Relaxed surfaces of SrAg (Pnma)

Miller indices refer to the conventional cell with roughly a = 41.3 Å, b = 4.8 Å, c = 6.4 Å. A slab's termination, or an adsorbate's site, needn't be the most stable one. Unless it was free, the lattice is the bulk crystal's, which may come from another functional.

A (501) slab (60 Ag and 60 Sr atoms), relaxed in r2SCAN+rVV10:
120
Lattice="4.7336 0 0 0 52.0385 0 0 0 29.9724" pbc="T T F"
Sr 1.183 36.083 7.813
Sr 1.183 46.244 7.75
Sr 1.183 14.879 7.94
Sr 1.183 4.828 8.031
Ag 3.55 48.478 8.093
Sr 3.55 24.353 8.266
Ag 1.183 1.63 8.509
Sr 1.183 20.817 8.824
Sr 1.183 31.828 8.883
Sr 1.183 42.009 8.926
Sr 1.183 10.708 9.133
Ag 3.55 34.201 9.167
Ag 3.55 44.401 9.219
Ag 3.55 2.936 9.255
Ag 3.55 13.083 9.386
Sr 3.55 51.521 9.407
Ag 1.183 49.086 9.485
Ag 1.183 17.692 9.675
Ag 1.183 38.794 9.672
Ag 1.183 7.528 9.923
Sr 1.183 27.502 10.009
Ag 3.55 19.152 10.334
Ag 3.55 29.923 10.331
Ag 1.183 24.092 10.431
Ag 3.55 40.187 10.371
Ag 3.55 8.919 10.616
Ag 1.183 34.57 10.701
Ag 1.183 44.845 10.703
Ag 1.183 13.526 10.889
Sr 3.55 47.236 10.938
Sr 3.55 15.906 11.041
Sr 3.55 36.937 10.96
Sr 3.55 5.7 11.219
Ag 3.55 25.525 11.311
Sr 1.183 2.31 11.552
Ag 1.183 30.32 11.828
Sr 3.55 22.197 11.947
Sr 3.55 32.676 12.098
Sr 3.55 43.024 12.201
Sr 3.55 11.736 12.423
Sr 1.183 18.823 12.683
Sr 1.183 39.721 12.744
Sr 1.183 50.133 12.708
Ag 3.55 0.429 12.934
Sr 1.183 8.459 13.01
Sr 3.55 28.433 13.265
Ag 1.183 5.195 13.515
Sr 1.183 25.046 13.653
Sr 1.183 35.499 14.048
Sr 1.183 45.873 14.008
Sr 1.183 14.608 14.154
Ag 3.55 16.99 14.247
Ag 3.55 48.244 14.199
Ag 3.55 37.859 14.253
Ag 3.55 6.561 14.427
Ag 1.183 21.8 14.354
Ag 1.183 0.882 14.524
Ag 1.183 42.606 14.564
Sr 3.55 3.238 14.791
Ag 1.183 11.345 14.809
Ag 3.55 23.174 15.164
Sr 1.183 31.281 15.181
Ag 3.55 33.637 15.449
Ag 3.55 43.953 15.408
Ag 1.183 27.959 15.546
Ag 3.55 12.72 15.618
Ag 1.183 17.53 15.725
Ag 1.183 48.699 15.719
Sr 3.55 19.912 15.818
Ag 1.183 38.314 15.774
Sr 3.55 51.059 15.924
Sr 3.55 40.685 15.964
Sr 3.55 9.473 16.319
Ag 3.55 29.324 16.457
Sr 1.183 6.086 16.707
Sr 3.55 26.061 16.963
Ag 1.183 34.091 17.039
Sr 3.55 46.837 17.228
Sr 3.55 15.697 17.29
Sr 3.55 36.425 17.265
Sr 1.183 22.784 17.549
Sr 1.183 43.534 17.772
Sr 1.183 1.844 17.875
Sr 1.183 12.323 18.025
Ag 3.55 4.2 18.144
Sr 3.55 32.21 18.42
Ag 1.183 8.995 18.661
Sr 1.183 28.82 18.753
Sr 1.183 18.614 18.932
Sr 1.183 39.322 19.035
Sr 1.183 49.621 19.013
Ag 3.55 20.993 19.084
Ag 3.55 41.713 19.27
Ag 3.55 51.989 19.271
Ag 1.183 25.601 19.356
Ag 3.55 10.428 19.541
Ag 1.183 4.597 19.641
Ag 1.183 15.367 19.639
Ag 1.183 46.371 19.602
Sr 3.55 7.018 19.964
Ag 3.55 26.992 20.049
Ag 3.55 16.828 20.298
Ag 3.55 47.764 20.3
Ag 3.55 37.472 20.488
Ag 1.183 21.437 20.587
Sr 1.183 35.037 20.565
Ag 1.183 31.584 20.717
Ag 1.183 0.319 20.806
Sr 3.55 23.812 20.839
Ag 1.183 42.157 20.754
Sr 3.55 44.549 21.047
Sr 3.55 2.691 21.089
Sr 3.55 13.703 21.148
Ag 3.55 32.89 21.464
Sr 1.183 10.166 21.706
Sr 3.55 29.692 21.942
Ag 1.183 38.08 21.879
Sr 3.55 19.641 22.033
Sr 3.55 40.314 22.222
Sr 3.55 50.475 22.16

A (411) slab (60 Ag and 60 Sr atoms), relaxed in r2SCAN+rVV10:
120
Lattice="7.8947 0 0 3.4582 44.0414 0 0 0 29.2887" pbc="T T F"
Ag 1.043 9.442 7.982
Ag 7.765 13.644 8.465
Sr 7.482 6.656 8.864
Sr 3.482 7.724 9.232
Ag 4.819 4.765 9.376
Sr 6.318 10.837 9.355
Sr 2.278 11.89 9.733
Sr 5.103 14.987 9.826
Ag 5.482 39.705 9.787
Ag 3.796 17.998 9.914
Sr 3.367 1.905 9.982
Sr 9.041 16.112 10.176
Ag 2.128 4.941 10.268
Ag 4.195 44.003 10.52
Sr 7.334 2.968 10.558
Sr 4.012 36.882 10.61
Ag 0.867 9.067 10.757
Sr 7.896 37.921 11.01
Ag 7.693 21.461 11.05
Ag 9.247 34.942 11.097
Sr 10.706 41.068 11.129
Ag 7.575 13.29 11.223
Ag 5.941 0.097 11.392
Ag 6.07 8.224 11.42
Ag 6.484 25.784 11.542
Sr 7.802 32.06 11.712
Sr 6.706 42.152 11.66
Ag 4.877 12.414 11.893
Sr 6.186 18.683 11.973
Ag 6.562 35.102 11.992
Ag 3.588 16.605 12.319
Sr 2.221 19.686 12.287
Ag 5.17 30.105 12.254
Sr 3.873 33.127 12.269
Sr 5.053 22.91 12.38
Sr 4.607 5.435 12.452
Ag 5.276 39.265 12.519
Ag 1.931 3.406 12.638
Sr 0.647 6.499 12.827
Sr 8.872 23.955 12.782
Sr 3.445 9.577 12.94
Sr 3.802 27.147 12.872
Ag 2.481 30.239 13.111
Ag 10.492 38.394 13.176
Sr 7.326 10.68 13.31
Sr 2.247 13.794 13.4
Ag 8.782 16.879 13.377
Sr 7.68 28.244 13.385
Sr 0.532 0.553 13.623
Ag 7.206 3.64 13.817
Sr 6.18 14.879 13.76
Ag 7.48 21.139 13.822
Ag 9.206 42.569 13.753
Sr 4.531 1.612 13.944
Sr 9.044 35.583 14.181
Ag 6.269 25.344 14.273
Ag 5.91 7.848 14.361
Ag 6.363 33.552 14.356
Ag 4.797 20.274 14.494
Sr 5.09 36.646 14.552
Sr 7.861 39.706 14.736
Ag 4.695 12.036 14.795
Ag 3.582 24.463 14.928
Ag 6.588 42.8 14.933
Ag 3.224 6.967 15.015
Sr 3.907 40.769 15.108
Sr 4.962 30.698 15.345
Ag 2.013 11.172 15.467
Sr 3.313 17.432 15.528
Ag 2.287 28.671 15.471
Ag 3.745 33.784 15.536
Sr 8.961 31.758 15.666
Sr 1.813 4.066 15.903
Ag 8.605 15.432 15.912
Sr 7.246 18.516 15.889
Sr 2.167 21.631 15.979
Ag 10.354 37.958 16.113
Ag 7.011 2.072 16.178
Sr 6.048 22.734 16.349
Sr 5.691 5.163 16.417
Sr 8.516 8.356 16.507
Sr 8.846 25.811 16.462
Ag 7.562 28.905 16.651
Sr 4.886 26.875 16.837
Ag 7.675 37.087 16.77
Sr 4.44 9.401 16.908
Ag 4.323 2.205 17.035
Sr 7.272 12.625 17.002
Ag 5.905 15.706 16.97
Sr 9.078 43.225 17.02
Sr 3.307 13.628 17.316
Ag 6.389 41.25 17.296
Ag 4.615 19.896 17.396
Sr 1.691 0.25 17.577
Sr 6.245 34.2 17.629
Ag 3.009 6.526 17.747
Ag 3.423 24.086 17.869
Ag 3.552 32.214 17.897
Ag 1.918 19.021 18.066
Ag 1.8 10.849 18.239
Sr 10.14 35.284 18.16
Ag 3.704 41.41 18.192
Sr 5.055 38.431 18.279
Ag 8.626 23.244 18.532
Sr 10.053 29.343 18.731
Sr 8.939 39.47 18.679
Ag 8.756 32.349 18.769
Ag 7.365 27.37 19.021
Sr 8.346 16.199 19.113
Sr 6.126 30.406 19.307
Ag 5.697 14.313 19.375
Sr 4.39 17.324 19.463
Ag 7.469 36.647 19.502
Sr 7.215 20.421 19.556
Sr 3.175 21.473 19.933
Ag 4.674 27.546 19.913
Sr 6.011 24.586 20.057
Sr 9.906 25.655 20.425
Ag 1.728 18.666 20.824
Ag 8.45 22.868 21.307

A (010) slab (60 Ag and 60 Sr atoms), relaxed in r2SCAN+rVV10:
120
Lattice="6.3181 0 0 0 41.3525 0 0 0 27.2339" pbc="T T F"
Sr 0.779 1.492 7.673
Sr 2.305 5.639 7.678
Sr 3.979 9.763 7.676
Sr 2.448 13.908 7.678
Sr 0.78 18.041 7.677
Sr 2.38 22.169 7.673
Sr 0.854 26.315 7.678
Sr 5.498 30.439 7.676
Sr 0.711 34.585 7.678
Sr 2.379 38.718 7.677
Ag 3.951 0.299 7.841
Ag 5.483 4.43 7.838
Ag 0.81 8.599 7.847
Ag 5.588 12.701 7.842
Ag 3.947 16.873 7.846
Ag 5.526 20.975 7.841
Ag 3.994 25.106 7.838
Ag 2.349 29.275 7.847
Ag 3.889 33.377 7.842
Ag 5.531 37.549 7.846
Ag 0.805 3.824 10.025
Ag 2.419 7.973 10.03
Ag 3.946 12.096 10.027
Ag 2.333 16.245 10.029
Ag 0.819 20.381 10.032
Ag 2.354 24.5 10.025
Ag 0.74 28.649 10.03
Ag 5.531 32.772 10.027
Ag 0.826 36.921 10.029
Ag 2.34 41.057 10.032
Sr 3.97 2.638 10.084
Sr 5.583 6.777 10.081
Sr 0.784 10.92 10.09
Sr 5.488 15.047 10.082
Sr 3.978 19.192 10.092
Sr 5.507 23.314 10.084
Sr 3.894 27.453 10.081
Sr 2.375 31.596 10.09
Sr 3.989 35.724 10.082
Sr 5.499 39.868 10.092
Ag 3.899 0.28 12.434
Sr 0.809 1.483 12.422
Ag 5.584 4.415 12.424
Sr 2.35 5.622 12.414
Ag 0.845 8.549 12.433
Sr 3.941 9.75 12.424
Ag 5.481 12.685 12.426
Sr 2.399 13.898 12.416
Ag 3.903 16.822 12.432
Sr 0.811 18.033 12.425
Ag 5.578 20.957 12.434
Sr 2.35 22.159 12.422
Ag 3.893 25.091 12.424
Sr 0.809 26.298 12.414
Ag 2.314 29.225 12.433
Sr 5.536 30.427 12.424
Ag 3.996 33.361 12.426
Sr 0.76 34.574 12.416
Ag 5.574 37.498 12.432
Sr 2.348 38.709 12.425
Sr 3.97 2.644 14.809
Ag 0.744 3.854 14.802
Sr 5.558 6.778 14.818
Ag 2.322 7.992 14.808
Sr 0.782 10.926 14.81
Ag 4.004 12.127 14.801
Sr 5.509 15.055 14.82
Ag 2.425 16.262 14.81
Sr 3.968 19.194 14.812
Ag 0.74 20.396 14.8
Sr 5.507 23.32 14.809
Ag 2.415 24.531 14.802
Sr 3.919 27.454 14.818
Ag 0.837 28.668 14.808
Sr 2.377 31.602 14.81
Ag 5.473 32.803 14.801
Sr 3.968 35.731 14.82
Ag 0.734 36.938 14.81
Sr 5.509 39.87 14.812
Ag 2.419 41.072 14.8
Sr 0.819 1.485 17.142
Sr 3.943 9.757 17.144
Sr 2.34 22.161 17.142
Sr 5.534 30.433 17.144
Ag 3.979 0.295 17.201
Ag 5.493 4.431 17.205
Sr 2.329 5.629 17.151
Ag 0.787 8.581 17.207
Ag 5.578 12.703 17.204
Sr 2.424 13.899 17.152
Ag 3.964 16.852 17.209
Sr 0.811 18.038 17.15
Ag 5.499 20.971 17.201
Ag 3.985 25.107 17.205
Sr 0.83 26.305 17.151
Ag 2.372 29.257 17.207
Ag 3.899 33.379 17.204
Sr 0.735 34.576 17.152
Ag 5.513 37.528 17.209
Sr 2.348 38.715 17.15
Ag 0.788 3.803 19.388
Ag 2.429 7.975 19.392
Ag 3.969 12.078 19.387
Ag 2.324 16.246 19.396
Ag 0.792 20.377 19.393
Ag 2.371 24.48 19.388
Ag 0.73 28.651 19.392
Ag 5.508 32.754 19.387
Ag 0.835 36.922 19.396
Ag 2.367 41.053 19.393
Sr 3.939 2.635 19.557
Sr 5.607 6.768 19.556
Sr 0.82 10.913 19.558
Sr 5.464 15.037 19.556
Sr 3.938 19.184 19.561
Sr 5.538 23.311 19.557
Sr 3.87 27.444 19.556
Sr 2.339 31.59 19.558
Sr 4.013 35.713 19.556
Sr 5.539 39.86 19.561

A (201) slab (40 Ag and 40 Sr atoms), relaxed in r2SCAN+rVV10 with the first 29 atoms held:
80
Lattice="4.7336 0 0 0 43.2401 0 0 0 27.8287" pbc="T T F"
Sr 3.55 27.893 11.715
Ag 3.55 22.335 11.76
Sr 3.55 32.295 11.947
Ag 1.183 4.568 12.168
Sr 3.55 36.703 12.232
Sr 1.183 42.235 12.213
Ag 1.183 8.996 12.533
Sr 3.55 2.33 12.921
Ag 3.55 39.967 12.888
Sr 1.183 12.25 13.145
Ag 1.183 17.821 13.105
Sr 3.55 6.717 13.165
Ag 1.183 22.234 13.381
Ag 1.183 26.669 13.742
Ag 3.55 9.986 13.82
Sr 3.55 15.579 13.854
Sr 3.55 19.98 14.086
Sr 3.55 24.393 14.369
Sr 1.183 29.926 14.398
Sr 1.183 34.339 14.681
Ag 1.183 1.093 14.947
Sr 1.183 38.74 14.913
Ag 3.55 27.65 15.025
Ag 3.55 32.084 15.387
Sr 1.183 4.362 15.602
Sr 3.55 42.069 15.622
Ag 3.55 36.497 15.662
Sr 1.183 8.748 15.846
Ag 1.183 14.351 15.879
Ag 1.183 24.914 7.912
Sr 3.55 22.764 8.247
Sr 1.183 28.125 8.303
Sr 1.183 32.457 8.625
Sr 1.183 36.745 8.878
Ag 3.55 25.916 9.051
Ag 1.183 42.51 9.103
Ag 3.55 30.22 9.39
Sr 1.183 2.496 9.536
Sr 3.55 40.266 9.547
Ag 3.55 34.603 9.67
Sr 1.183 6.768 9.816
Ag 1.183 12.545 10.039
Ag 3.55 0.268 10.246
Sr 3.55 10.294 10.492
Sr 1.183 15.778 10.454
Ag 3.55 4.625 10.602
Sr 1.183 20.162 10.77
Sr 1.183 24.579 11.017
Ag 1.183 30.134 10.95
Ag 3.55 13.549 11.177
Ag 1.183 34.507 11.243
Ag 1.183 38.967 11.522
Ag 3.55 17.889 11.552
Ag 3.55 2.095 16.314
Sr 3.55 12.09 16.501
Ag 3.55 6.559 16.596
Sr 1.183 17.58 16.595
Sr 1.183 22.024 16.774
Ag 1.183 32.023 16.956
Sr 1.183 26.407 17.052
Ag 1.183 36.423 17.23
Ag 3.55 15.339 17.262
Ag 3.55 19.802 17.524
Ag 1.183 40.776 17.59
Ag 3.55 24.16 17.729
Sr 3.55 29.884 17.756
Sr 3.55 34.182 17.985
Ag 1.183 6.473 18.166
Sr 1.183 0.788 18.294
Sr 3.55 38.546 18.304
Ag 1.183 10.821 18.49
Ag 3.55 41.776 18.733
Sr 3.55 4.338 18.951
Ag 1.183 19.736 19.094
Sr 3.55 8.601 19.229
Sr 1.183 14.051 19.228
Ag 1.183 23.95 19.232
Ag 3.55 11.819 19.62
Sr 3.55 17.599 19.912
Sr 3.55 21.882 20.097

A (601) slab (60 Ag and 60 Sr atoms), relaxed in r2SCAN+rVV10 with the first 82 atoms held:
120
Lattice="4.7336 0 0 0 56.0991 0 0 0 33.7376" pbc="T T F"
Sr 1.183 16.335 12.149
Sr 3.55 9.282 12.274
Sr 1.183 55.806 12.357
Ag 1.183 46.342 12.501
Sr 3.55 48.713 12.457
Ag 3.55 41.577 12.579
Sr 1.183 22.6 12.86
Sr 1.183 5.968 13.072
Ag 1.183 35.981 13.428
Sr 3.55 38.355 13.39
Sr 1.183 28.903 13.607
Ag 3.55 31.27 13.577
Ag 1.183 19.4 13.709
Sr 1.183 12.271 13.818
Ag 3.55 14.639 13.792
Ag 1.183 2.767 13.921
Sr 1.183 51.735 14.044
Ag 3.55 54.105 13.999
Sr 3.55 44.64 14.144
Ag 3.55 20.848 14.445
Ag 1.183 25.674 14.422
Ag 1.183 9.039 14.636
Ag 3.55 4.212 14.659
Sr 1.183 41.345 14.936
Sr 3.55 34.251 15.036
Ag 1.183 31.88 15.081
Ag 3.55 27.12 15.16
Ag 1.183 15.247 15.288
Sr 3.55 17.616 15.262
Ag 3.55 10.487 15.371
Sr 3.55 0.984 15.473
Ag 1.183 54.715 15.503
Sr 1.183 47.63 15.69
Ag 3.55 50.004 15.652
Sr 3.55 23.919 16.008
Sr 3.55 7.286 16.22
Ag 1.183 44.409 16.501
Sr 1.183 37.273 16.623
Ag 3.55 39.644 16.579
Sr 3.55 30.179 16.723
Sr 1.183 20.604 16.806
Sr 3.55 13.552 16.931
Sr 1.183 3.977 17.015
Sr 3.55 52.982 17.114
Ag 3.55 45.846 17.236
Ag 1.183 50.611 17.158
Sr 1.183 26.869 17.517
Sr 1.183 10.237 17.729
Sr 3.55 42.625 18.048
Ag 1.183 40.251 18.085
Ag 3.55 35.54 18.235
Sr 1.183 33.172 18.265
Ag 3.55 18.909 18.449
Ag 1.183 23.669 18.367
Sr 1.183 16.54 18.476
Ag 1.183 7.036 18.578
Ag 3.55 2.276 18.656
Sr 1.183 56.004 18.701
Sr 3.55 48.91 18.801
Ag 3.55 25.117 19.102
Ag 1.183 29.944 19.079
Ag 3.55 8.481 19.316
Ag 1.183 13.308 19.293
Sr 1.183 45.615 19.594
Ag 1.183 36.15 19.738
Sr 3.55 38.52 19.694
Ag 3.55 31.389 19.817
Ag 1.183 19.516 19.946
Sr 3.55 21.885 19.919
Ag 3.55 14.756 20.028
Sr 3.55 5.253 20.13
Ag 1.183 2.885 20.16
Sr 1.183 51.9 20.347
Ag 3.55 54.274 20.309
Sr 3.55 28.188 20.666
Sr 3.55 11.556 20.877
Ag 3.55 43.913 21.237
Ag 1.183 48.678 21.159
Sr 1.183 41.542 21.281
Sr 3.55 34.449 21.38
Sr 1.183 24.874 21.464
Sr 3.55 17.821 21.589
Sr 1.183 51.628 7.825
Sr 1.183 1.686 8.523
Sr 1.183 7.856 9.129
Ag 3.55 10.116 9.273
Sr 1.183 47.5 9.4
Ag 3.55 49.917 9.38
Ag 1.183 54.608 9.372
Ag 3.55 56.092 9.966
Ag 1.183 4.701 10.093
Sr 1.183 37.159 10.387
Sr 3.55 13.129 10.514
Ag 1.183 10.855 10.638
Ag 3.55 6.19 10.7
Sr 3.55 52.853 10.839
Ag 1.183 50.456 10.854
Sr 1.183 43.307 11.007
Ag 3.55 45.74 11.051
Sr 3.55 3.01 11.561
Ag 3.55 35.436 11.946
Sr 1.183 33.034 11.967
Ag 1.183 40.114 11.959
Sr 3.55 1.117 21.771
Ag 3.55 50.141 21.778
Ag 1.183 54.819 21.793
Sr 1.183 31.158 22.163
Ag 1.183 44.513 22.687
Sr 3.55 46.947 22.728
Ag 1.183 28.022 22.911
Sr 1.183 37.41 22.896
Ag 3.55 39.803 22.885
Sr 3.55 53.094 23.354
Ag 3.55 29.456 23.628
Ag 1.183 34.166 23.775
Sr 3.55 42.756 24.34
Ag 3.55 35.656 24.357
Ag 1.183 40.341 24.361
Sr 3.55 32.478 25.196
Sr 3.55 38.628 25.914

A (10 0 1) slab (80 Ag and 80 Sr atoms), relaxed in r2SCAN+rVV10 with the first 92 atoms held:
160
Lattice="4.7336 0 0 0 75.5111 0 0 0 32.5861" pbc="T T F"
Ag 3.55 35.742 12.159
Ag 1.183 73.142 12.604
Sr 1.183 3.199 12.746
Ag 1.183 12.804 12.652
Ag 1.183 27.903 12.658
Ag 1.183 58.114 12.654
Sr 3.55 39.093 12.92
Ag 3.55 14.389 13.008
Ag 3.55 29.488 13.014
Ag 3.55 59.689 13.012
Ag 3.55 44.661 13.062
Ag 1.183 6.55 13.507
Sr 1.183 42.374 13.675
Sr 3.55 47.909 13.741
Sr 3.55 17.744 13.764
Sr 3.55 32.85 13.771
Sr 3.55 63.044 13.773
Ag 3.55 8.132 13.865
Ag 3.55 23.31 13.913
Ag 3.55 53.516 13.905
Ag 3.55 68.614 13.911
Ag 1.183 45.623 14.369
Sr 1.183 21.021 14.523
Sr 1.183 36.081 14.506
Sr 1.183 51.229 14.533
Sr 1.183 66.323 14.533
Sr 3.55 11.497 14.62
Sr 3.55 26.557 14.603
Sr 3.55 56.767 14.593
Sr 3.55 71.861 14.593
Ag 3.55 1.956 14.757
Ag 1.183 24.268 15.213
Ag 1.183 54.476 15.215
Ag 1.183 69.574 15.221
Ag 1.183 39.446 15.261
Sr 1.183 14.729 15.355
Sr 1.183 29.834 15.363
Sr 1.183 60.046 15.354
Sr 1.183 75.181 15.385
Sr 3.55 5.205 15.451
Ag 3.55 41.029 15.619
Ag 1.183 2.918 16.064
Ag 1.183 18.091 16.112
Ag 1.183 33.19 16.118
Ag 1.183 63.401 16.114
Sr 1.183 8.486 16.207
Sr 3.55 44.379 16.38
Ag 3.55 19.675 16.468
Ag 3.55 34.774 16.474
Ag 3.55 49.947 16.522
Ag 3.55 64.975 16.472
Ag 1.183 11.836 16.967
Sr 1.183 47.66 17.135
Sr 3.55 23.031 17.224
Sr 3.55 38.136 17.231
Sr 3.55 53.196 17.201
Sr 3.55 68.33 17.233
Ag 3.55 13.419 17.325
Ag 3.55 28.597 17.373
Ag 3.55 58.802 17.365
Ag 3.55 73.9 17.371
Ag 1.183 50.909 17.829
Sr 1.183 26.308 17.983
Sr 1.183 41.368 17.966
Sr 1.183 56.515 17.993
Sr 1.183 71.609 17.993
Sr 3.55 1.636 18.053
Sr 3.55 16.784 18.08
Sr 3.55 31.844 18.063
Sr 3.55 62.053 18.053
Ag 3.55 7.242 18.217
Ag 1.183 29.555 18.673
Ag 1.183 44.733 18.721
Ag 1.183 59.762 18.675
Ag 1.183 74.86 18.681
Sr 1.183 4.956 18.845
Sr 1.183 20.015 18.815
Sr 1.183 35.121 18.823
Sr 1.183 65.332 18.814
Sr 3.55 10.491 18.911
Ag 3.55 46.315 19.08
Ag 1.183 8.204 19.524
Ag 1.183 23.377 19.572
Ag 1.183 38.476 19.578
Ag 1.183 68.687 19.574
Sr 1.183 13.772 19.667
Sr 3.55 49.666 19.84
Ag 3.55 24.962 19.928
Ag 3.55 40.061 19.934
Ag 3.55 70.262 19.932
Ag 3.55 55.234 19.982
Ag 1.183 17.123 20.427
Sr 3.55 0.964 7.74
Ag 3.55 66.742 8.074
Sr 1.183 4.358 8.524
Sr 1.183 64.542 8.476
Sr 3.55 69.943 8.479
Ag 1.183 67.789 9.205
Ag 1.183 53.079 9.329
Ag 1.183 7.554 9.36
Sr 1.183 73.401 9.361
Ag 3.55 9.034 9.708
Ag 3.55 54.433 9.806
Ag 1.183 1.322 9.923
Ag 3.55 2.932 10.312
Sr 3.55 12.288 10.389
Sr 3.55 57.629 10.385
Ag 3.55 63.384 10.489
Ag 3.55 17.992 10.648
Ag 3.55 48.091 10.655
Sr 3.55 51.369 10.894
Sr 1.183 15.761 11.038
Sr 3.55 21.173 11.141
Sr 1.183 45.88 11.073
Sr 1.183 61.073 11.075
Sr 3.55 6.223 11.215
Sr 3.55 66.571 11.188
Ag 3.55 72.15 11.225
Ag 1.183 18.999 11.794
Ag 1.183 49.132 11.782
Ag 1.183 64.284 11.76
Sr 1.183 9.424 11.949
Sr 1.183 69.901 11.893
Sr 1.183 24.648 11.972
Ag 1.183 34.304 11.975
Sr 1.183 54.717 11.98
Sr 3.55 75.435 11.956
Ag 3.55 18.56 20.611
Sr 3.55 28.217 20.615
Sr 3.55 43.444 20.637
Sr 1.183 52.937 20.634
Sr 3.55 73.674 20.585
Sr 3.55 58.473 20.694
Ag 3.55 3.738 20.801
Ag 3.55 33.866 20.792
Ag 3.55 64.082 20.828
Sr 1.183 31.691 21.445
Sr 1.183 46.642 21.371
Ag 1.183 56.224 21.356
Sr 1.183 61.797 21.401
Sr 1.183 1.584 21.489
Sr 3.55 7 21.512
Sr 3.55 37.104 21.548
Sr 3.55 67.284 21.51
Ag 1.183 4.783 21.949
Ag 1.183 34.873 21.938
Ag 1.183 64.982 22.099
Sr 1.183 40.578 22.199
Sr 1.183 70.655 22.177
Ag 1.183 49.931 22.274
Ag 3.55 51.543 22.666
Ag 1.183 43.831 22.88
Ag 3.55 45.309 23.231
Sr 3.55 54.973 23.224
Ag 3.55 60.576 23.384
Sr 3.55 48.507 24.061
Sr 1.183 58.423 24.113
Sr 3.55 63.823 24.113
Ag 1.183 61.627 24.515
Sr 1.183 51.899 24.85

A (100) slab (20 Ag and 20 Sr atoms), relaxed in r2SCAN+rVV10:
40
Lattice="4.7336 0 0 0 6.3181 0 0 0 55.588" pbc="T T F"
Sr 3.55 0.706 7.802
Ag 3.55 3.935 8.991
Ag 1.183 5.495 9.418
Sr 1.183 2.388 10.671
Sr 3.55 5.49 11.817
Ag 3.55 2.398 13.043
Ag 1.183 3.909 13.613
Sr 1.183 0.82 14.812
Sr 3.55 3.982 15.979
Ag 3.55 0.76 17.177
Ag 1.183 5.561 17.744
Sr 1.183 2.335 18.946
Sr 3.55 5.499 20.103
Ag 3.55 2.401 21.308
Ag 1.183 3.925 21.873
Sr 1.183 0.834 23.082
Sr 3.55 3.939 24.235
Ag 3.55 0.847 25.447
Ag 1.183 2.369 26.016
Sr 1.183 5.589 27.21
Sr 3.55 2.43 28.378
Ag 3.55 5.528 29.572
Ag 1.183 4.006 30.141
Sr 1.183 0.78 31.353
Sr 3.55 3.993 32.506
Ag 3.55 0.766 33.715
Ag 1.183 5.56 34.28
Sr 1.183 2.34 35.485
Sr 3.55 5.495 36.642
Ag 3.55 2.402 37.844
Ag 1.183 3.919 38.411
Sr 1.183 0.823 39.609
Sr 3.55 3.979 40.776
Ag 3.55 0.749 41.975
Ag 1.183 5.557 42.545
Sr 1.183 2.331 43.771
Sr 3.55 5.547 44.917
Ag 3.55 2.336 46.17
Ag 1.183 0.776 46.597
Sr 1.183 3.865 47.786

A (401) slab (40 Ag and 40 Sr atoms), relaxed in r2SCAN+rVV10 with the first 38 atoms held:
80
Lattice="4.7336 0 0 0 48.4637 0 0 0 28.4451" pbc="T T F"
Ag 3.55 13.478 11.87
Ag 1.183 22.507 11.874
Sr 3.55 10.173 12.088
Ag 3.55 28.161 12.116
Ag 1.183 37.198 12.12
Sr 1.183 6.767 12.234
Sr 3.55 24.844 12.293
Ag 3.55 42.852 12.367
Sr 3.55 39.527 12.545
Ag 1.183 18.165 12.708
Ag 1.183 32.852 12.956
Sr 1.183 2.458 13.091
Sr 3.55 20.5 13.12
Ag 1.183 47.593 13.272
Sr 3.55 35.188 13.368
Ag 3.55 4.788 13.52
Sr 3.55 16.18 13.992
Sr 1.183 12.779 14.136
Sr 3.55 30.867 14.241
Ag 3.55 0.409 14.272
Ag 1.183 9.475 14.354
Sr 1.183 27.481 14.385
Sr 3.55 45.569 14.49
Sr 1.183 42.168 14.634
Ag 1.183 5.096 15.105
Sr 1.183 23.16 15.258
Ag 3.55 10.755 15.354
Sr 3.55 7.426 15.535
Sr 1.183 37.848 15.506
Ag 3.55 25.496 15.67
Ag 3.55 40.183 15.918
Sr 1.183 18.821 16.081
Ag 1.183 15.496 16.259
Sr 1.183 33.504 16.333
Sr 3.55 3.117 16.392
Ag 3.55 21.15 16.506
Ag 1.183 30.186 16.51
Sr 1.183 48.175 16.538
Sr 1.183 47.579 7.684
Ag 1.183 44.373 8.12
Ag 3.55 1.262 8.28
Ag 3.55 45.623 8.952
Sr 3.55 42.32 9.074
Sr 1.183 38.738 9.272
Ag 1.183 1.726 9.746
Sr 1.183 19.845 9.894
Sr 3.55 3.98 10.011
Sr 1.183 34.518 10.132
Ag 3.55 22.069 10.435
Ag 3.55 36.861 10.587
Sr 1.183 15.52 10.663
Sr 1.183 30.181 10.938
Sr 3.55 48.253 11.038
Ag 1.183 12.236 11.056
Ag 3.55 17.858 11.162
Sr 1.183 44.882 11.211
Ag 1.183 26.916 11.312
Ag 1.183 41.542 11.295
Ag 3.55 32.532 11.425
Ag 3.55 35.891 16.739
Ag 1.183 44.833 16.719
Ag 1.183 25.773 17.195
Ag 3.55 16.844 17.32
Sr 3.55 13.526 17.359
Ag 1.183 40.516 17.456
Sr 1.183 10.21 17.626
Ag 3.55 31.465 17.599
Ag 3.55 46.097 17.568
Sr 3.55 28.109 17.657
Ag 1.183 21.488 18.038
Sr 3.55 42.855 17.97
Ag 1.183 36.2 18.276
Sr 3.55 23.823 18.511
Sr 3.55 38.554 18.755
Sr 3.55 19.62 19.349
Ag 1.183 12.852 19.468
Sr 1.183 16.027 19.568
Sr 3.55 34.354 19.599
Sr 1.183 30.885 19.715
Ag 3.55 13.897 20.466
